Relaxed structures: Cmc21 Bi2GeO5(110) on Pm-3m TlCl(100)

2 cells of Bi2GeO5(110) on 6 of TlCl(100), with [001] along [011]; the film is strained by +0.2% and −3.0% in the plane and +1.6% along its normal. The learned potential PET-MAD placed the film on the substrate, for up to three pairs of terminations. DFT then relaxed up to 6 Å on each side of the interface, with the rest of the substrate held and the rest of the film rigid, and the same atoms of each slab alone.

The interface (32 Bi, 30 Cl, 16 Ge, 80 O and 30 Tl atoms), relaxed in r2SCAN+rVV10:
188
Lattice="3.7962 3.7962 0 -11.3886 11.3886 0 0 0 53.76" pbc="T T F"
Tl -3.793 3.794 6.895
Tl -7.589 7.591 6.895
Tl -11.385 11.387 6.895
Cl -1.891 1.905 8.389
Cl 1.896 1.894 8.388
Cl -5.687 5.702 8.389
Cl -1.9 5.69 8.388
Cl -9.483 9.498 8.389
Cl -5.696 9.487 8.388
Tl 0 3.799 10.075
Tl -3.796 7.595 10.075
Tl -7.592 11.391 10.075
Tl 3.794 3.797 10.611
Tl -0.002 7.593 10.611
Tl -3.798 11.389 10.611
Cl -1.898 1.898 12.286
Cl 1.898 1.898 12.286
Cl -5.694 5.694 12.286
Cl -1.898 5.694 12.286
Cl -9.49 9.491 12.286
Cl -5.694 9.491 12.286
Tl 0 0 14.184
Tl -3.796 3.796 14.184
Tl 0 3.796 14.184
Tl -7.592 7.592 14.184
Tl -3.796 7.592 14.184
Tl -7.592 11.389 14.184
Cl -1.898 1.898 16.082
Cl 1.898 1.898 16.082
Cl -5.694 5.694 16.082
Cl -1.898 5.694 16.082
Cl -9.49 9.491 16.082
Cl -5.694 9.491 16.082
Tl 0 0 17.98
Tl -3.796 3.796 17.98
Tl 0 3.796 17.98
Tl -7.592 7.592 17.98
Tl -3.796 7.592 17.98
Tl -7.592 11.389 17.98
Cl -9.545 13.221 19.801
Cl -5.714 13.276 19.805
Cl -5.639 5.734 19.948
Cl -1.923 5.731 19.908
Cl -5.623 9.518 19.902
Cl -1.934 1.96 19.951
Tl -7.656 11.382 21.522
Tl -3.703 7.559 21.749
Tl 3.648 3.75 21.781
Tl -0.095 3.871 21.825
Tl -7.534 7.617 21.826
Tl -3.824 3.831 22.23
Cl 1.63 1.707 23.465
Cl -5.727 13.255 23.467
Cl -1.837 5.606 23.813
Cl -5.479 9.714 23.8
Cl -1.849 1.933 23.893
Cl -5.635 6.06 23.892
Tl -7.566 11.461 24.986
Tl -3.279 7.924 25.494
Tl 3.05 3.333 25.568
Bi -7.16 8.072 26.017
Bi -1.253 3.228 26.3
O 0.411 6.517 26.605
O -5.432 12.104 26.638
O -3.181 10.082 27.049
O -0.99 1.405 27.333
O 0.894 3.158 27.341
O -5.721 8.515 27.565
Ge -0.755 6.742 27.84
O -1.94 7.968 27.798
O -7.575 13.793 27.87
Ge -6.483 12.491 27.962
O -1.69 5.188 28.092
Bi -5.031 6.455 28.116
Bi 1.042 1.147 28.201
O -7.459 11.003 28.25
Bi 1.359 4.449 29.106
Bi -4.66 9.903 29.126
O 0.199 7.069 29.335
O -5.379 12.667 29.358
Ge -2.237 4.387 29.644
Ge -7.995 10.146 29.727
O -0.304 0.604 29.875
O -6.201 6.256 29.857
O -4.207 7.983 29.933
O 1.596 2.431 29.961
O -0.845 3.453 29.968
O -6.565 9.396 30.305
O -2.845 5.498 30.807
O -8.755 11.228 30.827
Bi -2.117 7.761 30.969
Bi -7.742 13.502 31.001
Bi -0.036 1.97 31.567
Bi -5.795 7.599 31.581
O -4.268 10.625 31.641
O 1.451 4.929 31.665
O -5.425 5.581 32.517
O -11.12 11.275 32.517
O -3.487 7.454 32.614
O -9.181 13.148 32.614
O -0.603 6.888 32.697
O -6.297 12.583 32.697
Ge 0.409 5.518 32.904
Ge -5.285 11.212 32.904
Bi -3.419 5.337 33.327
Bi -9.113 11.031 33.327
O -0.668 4.184 33.417
O -6.363 9.878 33.417
O 1.446 5.87 34.332
O -4.248 11.565 34.332
Bi 2.571 3.124 34.435
Bi -3.123 8.818 34.435
Ge -1.038 3.171 34.858
Ge -6.732 8.866 34.858
O 0.372 2.221 35.104
O -4.788 4.978 35.144
O -5.322 7.916 35.104
O -10.482 10.672 35.144
O -2.86 6.829 35.248
O -8.555 12.523 35.248
O -1.641 4.144 36.143
O -7.335 9.839 36.143
Bi -0.808 6.533 36.248
Bi -6.502 12.227 36.248
Bi -4.479 6.389 36.779
Bi -10.174 12.083 36.779
O 2.647 3.739 36.864
O -3.048 9.434 36.864
O -4.183 4.338 37.777
O -9.877 10.033 37.777
O -2.245 6.212 37.875
O -7.939 11.906 37.875
O 0.64 5.646 37.957
O -5.055 11.34 37.957
Ge 1.651 4.276 38.164
Ge -4.043 9.97 38.164
Bi -2.176 4.095 38.587
Bi -7.87 9.789 38.587
O 0.574 2.942 38.678
O -5.12 8.636 38.678
O 2.688 4.628 39.592
O -3.006 10.322 39.592
Bi -1.881 7.575 39.695
Bi -7.575 13.27 39.695
Ge 0.205 1.929 40.118
Ge -5.49 7.623 40.118
O -3.546 3.736 40.404
O -4.08 6.673 40.364
O -9.24 9.43 40.404
O -9.774 12.368 40.364
O -1.618 5.586 40.509
O -7.312 11.28 40.509
O -0.398 2.902 41.403
O -6.093 8.596 41.403
Bi 0.417 5.279 41.452
Bi -5.278 10.974 41.452
Bi -3.212 5.093 42.075
Bi -8.906 10.787 42.075
O -1.618 7.935 42.236
O -7.312 13.629 42.236
O 2.353 4.459 42.632
O -3.341 10.153 42.632
O -2.884 3.049 42.978
O -8.578 8.743 42.978
O -0.878 4.885 43.203
O -6.572 10.579 43.203
Ge 3.013 3.034 43.332
Ge -2.681 8.729 43.332
O 1.718 1.893 43.742
Bi -0.962 2.581 43.73
O -3.976 7.587 43.742
Bi -6.656 8.275 43.73
O -1.842 9.257 44.832
O -7.536 14.951 44.832
Bi -0.667 5.993 45.017
Bi -6.362 11.687 45.017
O -2.864 5.385 45.144
Ge -4.181 6.462 45.142
O -8.559 11.079 45.144
Ge -9.875 12.157 45.142
O 1.469 5.239 45.195
O -4.226 10.933 45.195
O -0.676 4.236 46.301
O -6.37 9.93 46.301
O 1.165 1.843 46.457
O -4.529 7.537 46.457
Bi 1.285 3.952 46.823
Bi -4.409 9.646 46.823

The strained slab of Cmc21 Bi2GeO5(110) alone (32 Bi, 16 Ge and 80 O atoms), relaxed in r2SCAN+rVV10:
128
Lattice="3.7962 3.7962 0 -11.3886 11.3886 0 0 0 34.56" pbc="T T F"
Bi -1.33 2.816 6.99
Bi -7.026 8.508 6.991
O 0.353 6.493 7.338
O -5.344 12.19 7.338
O 2.755 4.662 7.522
O -2.943 10.355 7.529
O -0.073 3.011 8.632
O -5.766 8.706 8.631
Ge -0.713 6.848 8.658
O -1.787 8.169 8.668
Ge -6.41 12.543 8.658
O -7.484 13.864 8.669
Bi 0.72 0.872 8.809
Bi -4.973 6.566 8.811
O -1.715 5.39 8.975
O -7.41 11.085 8.975
Bi 1.089 4.372 10.073
O 0.423 7.038 10.053
Bi -4.605 10.067 10.071
O -5.273 12.732 10.052
Ge -2.249 4.55 10.473
Ge -7.944 10.244 10.472
O -0.39 0.645 10.607
O -6.085 6.34 10.608
O 1.553 2.449 10.811
O -4.141 8.144 10.81
O -0.815 3.93 11.2
O -6.511 9.622 11.197
O -3.094 5.597 11.547
O -8.788 11.291 11.547
Bi -2.105 7.813 11.713
Bi -7.799 13.507 11.713
Bi -0.011 1.94 12.361
O 1.453 4.966 12.409
Bi -5.706 7.634 12.36
O -4.241 10.66 12.41
O -5.429 5.589 13.28
O -11.123 11.283 13.28
O -3.491 7.462 13.378
O -9.185 13.157 13.378
O -0.606 6.897 13.46
O -6.301 12.591 13.46
Ge 0.405 5.526 13.667
Ge -5.289 11.22 13.667
Bi -3.422 5.345 14.09
Bi -9.117 11.04 14.09
O -0.672 4.192 14.181
O -6.366 9.887 14.181
O 1.442 5.879 15.095
O -4.252 11.573 15.095
Bi 2.567 3.132 15.198
Bi -3.127 8.826 15.198
Ge -1.042 3.18 15.621
Ge -6.736 8.874 15.621
O 0.369 2.23 15.867
O -4.792 4.986 15.907
O -5.325 7.924 15.867
O -10.486 10.681 15.907
O -2.864 6.837 16.012
O -8.558 12.531 16.012
O -1.644 4.153 16.906
O -7.338 9.847 16.906
Bi -0.811 6.541 17.011
Bi -6.506 12.235 17.011
Bi -4.483 6.397 17.542
Bi -10.177 12.091 17.542
O 2.643 3.748 17.627
O -3.051 9.442 17.627
O -4.187 4.346 18.54
O -9.881 10.041 18.54
O -2.248 6.22 18.638
O -7.943 11.914 18.638
O 0.636 5.654 18.72
O -5.058 11.349 18.72
Ge 1.648 4.284 18.927
Ge -4.047 9.978 18.927
Bi -2.18 4.103 19.35
Bi -7.874 9.797 19.35
O 0.57 2.95 19.441
O -5.124 8.644 19.441
O 2.684 4.636 20.355
O -3.01 10.331 20.355
Bi -1.885 7.584 20.458
Bi -7.579 13.278 20.458
Ge 0.201 1.937 20.881
Ge -5.494 7.632 20.881
O -4.083 6.682 21.128
O -9.777 12.376 21.128
O -3.549 3.744 21.167
O -9.244 9.438 21.167
O -1.622 5.595 21.272
O -7.316 11.289 21.272
O -0.402 2.91 22.167
Bi 0.413 5.288 22.215
O -6.096 8.605 22.167
Bi -5.281 10.982 22.215
Bi -3.215 5.101 22.838
Bi -8.91 10.795 22.838
O -1.622 7.943 22.999
O -7.316 13.637 22.999
O 2.349 4.467 23.395
O -3.345 10.162 23.395
O -2.887 3.057 23.741
O -8.582 8.752 23.741
O -0.882 4.894 23.966
O -6.576 10.588 23.966
Ge 3.01 3.043 24.095
Ge -2.685 8.737 24.095
O 1.715 1.901 24.506
Bi -0.966 2.589 24.494
O -3.98 7.595 24.506
Bi -6.66 8.283 24.494
O -1.845 9.266 25.595
O -7.54 14.96 25.595
Bi -0.671 6.001 25.78
Bi -6.365 11.695 25.78
O -2.868 5.393 25.907
Ge -4.185 6.471 25.905
O -8.562 11.087 25.907
Ge -9.879 12.165 25.905
O 1.465 5.247 25.958
O -4.229 10.941 25.958
O -0.679 4.244 27.064
O -6.374 9.939 27.064
O 1.161 1.851 27.22
O -4.533 7.545 27.22
Bi 1.281 3.96 27.586
Bi -4.413 9.655 27.586
